Relaxed structures: amorphous Al74Mg26 oxide

A learned potential made each cell by melting and quenching, and set its density. DFT then relaxed only the atoms.

A cell of the glass (Al26Mg9O48), relaxed in r2SCAN:
83
Lattice="9.8879 0 0 0 9.8879 0 0 0 9.8879" pbc="T T T"
O 3.78 4.975 0.051
Al 7.573 4.434 0.227
O 9.364 0.541 0.317
Al 4.675 6.738 0.264
O 6.845 0.859 0.39
O 1.806 1.782 0.452
O 4.399 0.923 0.575
O 8.943 3.303 0.584
O 1.134 5.428 0.66
Al 0.279 8.974 0.893
O 6.019 7.999 0.974
O 9.254 7.498 1.299
Al 2.737 5.262 1.45
Al 2.883 0.83 1.546
Al 7.482 7.135 1.537
Al 5.698 9.752 1.521
O 6.904 5.375 1.593
O 1.878 9.23 1.615
O 3.635 6.77 1.747
Mg 8.314 1.439 1.844
Mg 0.308 4.093 2.059
Al 3 8.161 2.564
O 4.254 9.401 2.635
O 2.229 4.257 2.802
O 6.574 0.754 2.949
O 2.668 1.509 3.135
O 9.68 2.488 3.086
O 9.135 9.73 3.116
O 7.584 7.172 3.327
O 9.035 5.031 3.373
Al 7.183 5.343 3.376
Mg 9.628 6.999 3.465
O 1.9 7.507 3.7
Mg 0.772 0.894 3.81
Mg 4.758 1.098 3.892
Al 2.724 3.057 3.994
O 7.037 3.638 4.031
Al 7.84 0.337 4.225
Al 8.765 3.389 4.347
O 4.409 3.061 4.368
O 5.782 5.744 4.485
Al 5.618 4.104 5.064
Mg 6.719 7.313 5.235
O 8.459 1.715 5.255
O 6.933 9.3 5.35
O 1.415 9.659 5.327
O 0.116 6.965 5.41
Al 1.555 7.906 5.361
O 1.924 2.319 5.484
O 4.332 0.45 5.721
O 9.271 4.06 5.959
Al 2.651 0.753 6.062
Al 9.385 5.761 6.509
Mg 0.266 2.465 6.624
Al 5.717 9.615 6.561
O 5.984 3.782 6.739
O 7.752 6.364 6.661
O 2.628 7.75 6.763
Mg 7.397 2.451 6.882
O 5.486 7.895 6.863
O 3.706 5.229 7.306
Al 4.148 6.92 7.437
O 6.306 0.892 7.811
O 2.447 0.422 7.864
O 0.52 5.821 7.95
O 8.858 1.716 8.089
Al 5.014 4.315 8.226
Al 7.168 6.987 8.164
O 1.28 2.976 8.287
Al 2.277 8.555 8.324
O 4.163 2.649 8.466
Mg 2.125 4.84 8.458
O 7.825 8.534 8.587
O 5.675 6.125 8.732
Al 2.642 1.94 8.794
Al 7.908 0.325 8.889
O 3.68 7.751 9.024
Al 5.555 1.796 9.301
O 6.337 3.456 9.341
O 0.862 8.162 9.263
O 8.203 5.959 9.4
Al 0.088 2.169 9.497
Al 0.06 6.507 9.541

A cell of the glass (Al24Mg9O45), relaxed in r2SCAN:
78
Lattice="9.6844 0 0 0 9.6844 0 0 0 9.6844" pbc="T T T"
O 8.28 9.674 0.085
O 4.381 3.33 0.214
O 5.697 0.773 0.293
Al 3.385 4.755 0.442
Al 0.334 0.389 0.471
Mg 0.164 6.745 0.517
Al 0.553 3.52 0.568
Mg 5.549 8.697 1.106
Al 4.911 2.005 1.254
O 3.646 8.15 1.302
Al 7.375 1.132 1.374
O 0.118 5.032 1.436
O 8.967 1.99 1.65
O 6.408 2.578 1.944
O 1.143 0.28 2.087
O 1.654 3.162 2.117
O 3.363 5.345 2.106
O 5.86 7.076 2.305
O 8.88 7.247 2.378
O 6.951 9.438 2.401
O 3.957 1.281 2.483
Al 4.142 6.912 2.512
Al 0.648 1.841 2.736
Mg 2.881 9.379 2.67
Al 9.331 5.675 2.965
Al 7.339 7.849 2.964
Al 2.327 4.367 3.208
Mg 6.703 3.697 3.465
O 3.181 7.651 3.81
O 8.218 4.819 3.993
O 1.18 5.627 3.976
Mg 4.539 1.88 4.201
O 0.61 2.373 4.422
O 5.585 5.029 4.428
O 3.345 3.716 4.48
O 7.286 7.425 4.718
O 8.845 9.623 4.745
O 6.283 2.385 4.824
Al 2.093 6.934 4.954
O 3.307 0.947 5.32
Al 6.857 5.831 5.381
Al 9.638 1.184 5.519
Mg 9.281 4.084 5.499
Al 4.302 4.951 5.662
Al 7.765 8.747 5.743
Mg 2.392 2.644 5.82
O 2.822 5.867 6.084
O 1.521 8.237 6.06
Al 6.831 1.768 6.306
O 6.548 0.034 6.484
O 8.578 2.215 6.543
O 5.465 6.216 6.543
Al 2.573 9.659 6.518
O 8.059 5.224 6.572
O 1.167 1.11 6.811
O 1.099 3.782 6.8
O 3.851 3.93 7.16
O 8.646 8.326 7.235
Al 2.185 5.002 7.621
Al 0.617 7.893 7.591
O 5.901 2.159 7.699
Al 0.227 2.541 7.83
O 3.515 9.187 7.874
Mg 5.328 0.226 8.077
O 1.244 6.415 8.175
Al 5.151 3.535 8.313
Al 8.003 5.074 8.335
Al 5.417 6.422 8.267
O 6.259 4.884 8.67
O 6.024 8.01 8.842
Al 7.778 8.267 8.802
O 8.996 3.739 8.858
O 3.867 6.1 9.047
O 8.271 6.625 9.145
Mg 2.893 7.912 9.204
O 0.862 1.858 9.329
O 1.955 4.285 9.308
O 0.934 8.582 9.277

A cell of the glass (Al26Mg9O48), relaxed in r2SCAN:
83
Lattice="9.8879 0 0 0 9.8879 0 0 0 9.8879" pbc="T T T"
Al 6.607 2.682 -0.001
Al 6.502 5.345 0.179
O 3.186 2.606 0.268
Al 1.225 5.924 0.357
O 1.561 0.091 0.533
Al 9.609 0.372 0.49
Al 5.808 8.249 0.681
O 4.143 8.647 0.851
O 9.557 2.046 0.988
O 5.701 6.562 1.071
O 1.912 7.367 1.087
O 7.364 4.261 1.216
O 0.361 5.05 1.631
Mg 3.766 6.491 1.616
O 6.559 2.016 1.691
O 9.285 8.967 1.655
Al 3.427 2.974 2.005
O 6.568 9.091 2.086
O 3.985 4.595 2.347
Mg 1.282 8.738 2.314
Al 5.776 0.723 2.544
Mg 0.243 3.126 2.462
O 4.151 1.395 2.639
Al 7.14 3.395 2.717
Al 8.113 8.449 2.836
O 2.007 2.613 2.957
Al 9.746 5.926 3.11
O 8.189 6.706 3.264
O 0.97 7.23 3.564
O 8.586 3.3 3.7
Al 2.766 1.277 3.823
O 1.898 9.728 3.84
O 5.803 3.698 3.896
O 3.839 6.808 3.856
Al 4.576 5.072 4.036
O 6.246 0.986 4.261
O 8.676 9.257 4.335
O 0.486 4.997 4.477
Al 2.023 6.168 4.596
O 6.362 8.176 4.786
O 3.073 4.719 4.935
Al 5.442 2.364 5.019
Mg 0.626 8.727 5
Al 7.189 9.659 5.145
O 3.685 2.041 5.222
Mg 7.545 6.61 5.204
Al 4.829 7.49 5.239
Al 9.335 3.639 5.335
O 5.579 5.827 5.546
O 1.068 2.809 5.812
Al 2.709 3.363 5.946
O 1.897 7.137 6.058
O 8.383 4.938 6.269
O 8.734 2.053 6.37
O 4.191 8.591 6.448
O 6.096 2.812 6.524
O 1.178 9.805 6.552
O 7.027 0.089 6.851
Al 0.445 1.474 6.897
O 8.517 7.553 6.989
Mg 6.422 4.633 7.088
Al 2.507 8.706 7.058
Al 7.273 1.85 7.494
O 3.137 4.081 7.485
Mg 2.149 5.912 7.693
Al 8.755 5.958 7.717
Al 7.862 8.853 8.022
Mg 5.151 9.741 7.987
O 1.049 2.135 8.427
O 3.211 0.107 8.462
O 2.248 7.669 8.459
O 7.255 5.772 8.57
O 7.874 3.06 8.684
O 0.295 5.478 8.706
O 8.971 0.041 8.794
O 6.035 1.396 8.837
O 6.434 8.498 8.982
Al 3.685 3.976 9.136
Al 2.284 1.318 9.335
Mg 9.616 3.316 9.386
O 5.407 4.07 9.391
O 2.809 5.327 9.764
Al 2.663 8.628 9.831

A cell of the glass (Al26Mg9O48), relaxed in r2SCAN:
83
Lattice="9.8879 0 0 0 9.8879 0 0 0 9.8879" pbc="T T T"
O 9.671 6.203 0.171
O 2.61 6.609 0.228
O 4.791 8.4 0.201
O 9.661 3.508 0.329
Al 3.677 2.047 0.493
O 4.851 5.529 0.5
Mg 6.116 3.984 0.744
Al 4.081 7.049 1.071
Mg 0.345 9.575 1.075
Al 5.734 9.58 1.145
Al 8.827 2.199 1.361
Al 1.444 3.708 1.49
O 4.705 1.026 1.568
O 2.959 2.877 1.899
O 7.27 2.876 1.961
Al 9.846 6.258 2.003
O 0.335 7.917 2.298
O 1.313 5.205 2.449
O 8.827 0.715 2.475
O 0.266 2.76 2.507
O 6.315 8.641 2.53
O 1.629 0.249 2.712
O 3.913 7.128 2.786
Mg 3.945 1.926 3.228
O 8.699 5.683 3.19
Al 0.388 1.252 3.506
Al 1.174 8.709 3.638
Al 6.856 2.61 3.717
Al 5.329 7.683 3.696
Mg 7.752 9.513 3.703
O 5.264 3.385 3.828
Mg 2.4 6.054 3.889
Mg 9.885 3.98 4.137
O 5.976 6.048 4.247
O 6.405 1 4.37
Al 7.701 6.274 4.463
O 9.818 9.615 4.637
O 1.999 7.775 4.807
O 0.894 2.251 4.851
O 8.062 3.279 4.86
O 7.573 7.981 4.923
Al 5.159 4.646 5.023
O 3.591 1.312 5.082
O 4.841 8.628 5.102
O 3.606 5.4 5.313
O 1.031 5.138 5.393
Al 5.094 0.452 5.451
Al 2.137 1.812 5.939
O 8.071 5.635 6.076
Mg 3.434 7.71 6.118
Al 0.022 9.332 6.373
Al 7.825 3.795 6.584
O 5.911 3.919 6.564
Al 9.867 5.842 6.621
Al 2.515 4.901 6.676
Al 7.715 8.028 6.691
O 9.492 7.619 6.796
O 1.383 0.44 6.961
O 2.325 3.159 7.038
O 5.338 0.801 7.199
O 8.327 9.715 7.158
O 9.358 4.305 7.621
O 1.446 6.082 7.697
O 6.291 7.722 7.676
O 7.463 2.39 7.817
Al 5.672 2.499 7.765
O 3.921 5.421 7.82
O 3.583 8.785 7.769
Mg 5.796 5.881 8.345
Al 5.276 9.067 8.379
Al 2.24 9.696 8.432
Al 7.929 0.835 8.572
Mg 1.135 2.771 8.637
Al 1.179 6.973 9.207
O 4.921 2.871 9.333
Al 8.888 4.756 9.293
O 7.19 4.899 9.26
O 1.056 8.706 9.262
O 6.547 0.099 9.443
O 2.47 1.243 9.375
Al 3.387 5.122 9.438
O 2.189 3.956 9.741
O 9.156 1.062 9.803

A cell of the glass (Al26Mg9O48), relaxed in r2SCAN:
83
Lattice="9.8879 0 0 0 9.8879 0 0 0 9.8879" pbc="T T T"
O 0.17 0.795 0.037
Al 2.168 7.354 0.139
O 7.833 9.264 0.243
O 0.82 3.127 0.317
O 2.412 5.663 0.551
Al 9.503 9.108 0.58
O 5.882 6.572 0.76
Al 9.336 2.109 0.931
O 4.848 3.51 0.899
O 9.456 5.479 0.963
O 7.588 2.571 1.059
Al 1.155 4.637 1.192
Mg 4.33 5.35 1.198
O 5.047 9.138 1.174
Al 3.341 9.723 1.371
Mg 3.293 2.556 1.673
O 2.402 8.233 1.654
Mg 7.704 6.028 1.839
Al 5.519 7.746 2.293
O 0.066 9.087 2.307
O 2.051 3.911 2.556
O 3.175 0.952 2.693
O 9.305 1.971 2.693
O 7.201 7.71 2.751
Al 7.677 2.82 2.87
O 4.972 6.077 2.997
O 7.748 4.571 3.148
Al 1.123 7.792 3.232
Al 0.086 0.514 3.591
O 2.197 6.419 3.715
O 4.62 8.428 3.803
O 6.369 2.529 4.017
O 9.451 7.1 4.06
Al 2.206 4.447 4.239
Mg 5.928 4.587 4.25
Al 8.073 8.212 4.158
Al 3.854 6.661 4.297
O 8.443 0.024 4.393
O 1.461 9.095 4.418
Mg 3.292 0.331 4.511
Mg 8.843 5.303 4.678
O 3.89 4.888 4.926
O 0.429 1.466 5.098
O 2.648 2.804 5.224
O 0.74 4.703 5.293
Al 5.381 8.626 5.45
O 7.021 8.066 5.603
Al 6.133 1.915 5.666
O 5.075 0.472 5.763
O 7.325 4.851 5.889
Al 8.957 0.781 5.989
O 4.19 7.416 5.95
Al 1.242 8.789 6.222
Al 1.64 1.85 6.361
O 7.673 1.809 6.5
Al 3.549 3.67 6.511
O 2.408 0.194 6.604
O 5.264 3.241 6.56
Al 1.158 5.515 6.795
O 1.637 7.194 6.771
O 9.48 9.188 6.8
Al 6.274 4.589 7.251
O 2.785 5.056 7.304
Al 3.538 6.691 7.43
Mg 7.813 8.331 7.431
Mg 8.727 3.374 7.502
O 0.34 2.069 7.589
O 2.817 2.436 7.762
O 5.216 5.853 7.888
O 9.833 5.091 7.96
Mg 3.952 0.765 8.06
O 5.975 8.61 8.316
O 7.062 3.793 8.602
O 7.809 6.749 8.627
O 3.371 7.693 8.849
Al 1.472 1.84 9.042
Al 6.078 6.957 8.959
O 5.644 1.298 9.168
Al 9.337 6.202 9.214
O 0.421 7.694 9.637
Al 6.18 2.84 9.829
Al 6.203 9.639 9.761
O 2.853 0.91 9.878

A cell of the glass (Al26Mg9O48), relaxed in r2SCAN:
83
Lattice="9.8879 0 0 0 9.8879 0 0 0 9.8879" pbc="T T T"
O 7.234 7.475 0.024
O 7.256 4.487 0.356
Al 1.333 5.812 0.381
O 0.456 9.612 0.417
O 5.093 0.935 0.594
Mg 8.649 8.563 0.63
Al 3.916 2.237 0.726
Al 3.822 6.648 0.796
Al 6.579 6.049 0.927
O 9.69 2.499 1.016
O 0.422 7.193 1.278
Al 8.497 3.726 1.409
O 2.727 5.372 1.511
Al 1.582 8.638 1.469
O 3.304 8.199 1.592
O 2.954 1.286 2.006
Mg 9.679 0.902 2.128
O 4.756 3.277 2.12
O 9.716 4.839 2.076
O 5.144 5.982 2.094
Mg 4.505 9.762 2.096
O 8.263 9.428 2.33
O 7.579 6.381 2.455
Al 9.338 6.432 2.63
O 7.639 3.062 2.799
Al 3.898 4.697 2.791
O 1.205 9.4 3.013
Al 6.009 2.475 3.084
Mg 0.926 3.72 3.184
O 5.926 0.759 3.462
Al 2.212 0.937 3.524
Al 6.151 6.394 3.634
Al 7.07 9.277 3.606
O 0.716 1.896 3.813
O 5.783 8.084 3.773
O 2.724 3.897 3.858
O 0.107 6.98 4.123
O 4.646 5.563 4.447
Mg 0.112 8.904 4.606
Mg 8.03 3.529 4.733
O 3.385 0.573 4.75
O 5.911 2.981 4.837
O 0.009 4.225 4.881
O 7.027 5.447 5.013
O 8.105 8.989 5.019
Mg 3.507 7.023 5.149
Mg 5.186 1.149 5.5
Al 0.329 5.853 5.48
Al 2.567 4.191 5.588
Al 0.478 2.064 5.667
Al 5.504 4.449 5.742
O 2.059 5.859 5.728
O 0.975 0.318 5.87
O 8.633 2.131 5.973
Al 2.702 0.144 6.409
O 1.83 2.889 6.53
O 3.32 8.311 6.475
O 4.014 4.06 6.605
Al 7.555 5.961 6.661
Al 7.581 8.924 6.664
O 6.571 0.447 6.843
O 9.188 6.362 6.755
O 6.699 7.444 7.136
O 3.969 1.266 7.188
O 6.555 4.644 7.323
Al 8.148 1.456 7.529
Al 3.378 2.822 7.844
O 8.723 9.492 7.93
O 2.026 9.548 8.147
Al 3.108 8.189 8.238
O 9.85 1.806 8.286
Al 0.438 0.138 8.561
Mg 5.431 0.774 8.574
O 7.103 2.178 8.685
Al 5.941 7.507 8.733
O 4.716 8.691 8.753
Al 6.339 3.711 8.871
O 4.677 3.215 9.11
O 0.595 4.629 9.305
O 2.438 2.474 9.411
Al 0.73 2.918 9.428
O 2.5 6.925 9.353
O 5.161 6.161 9.557
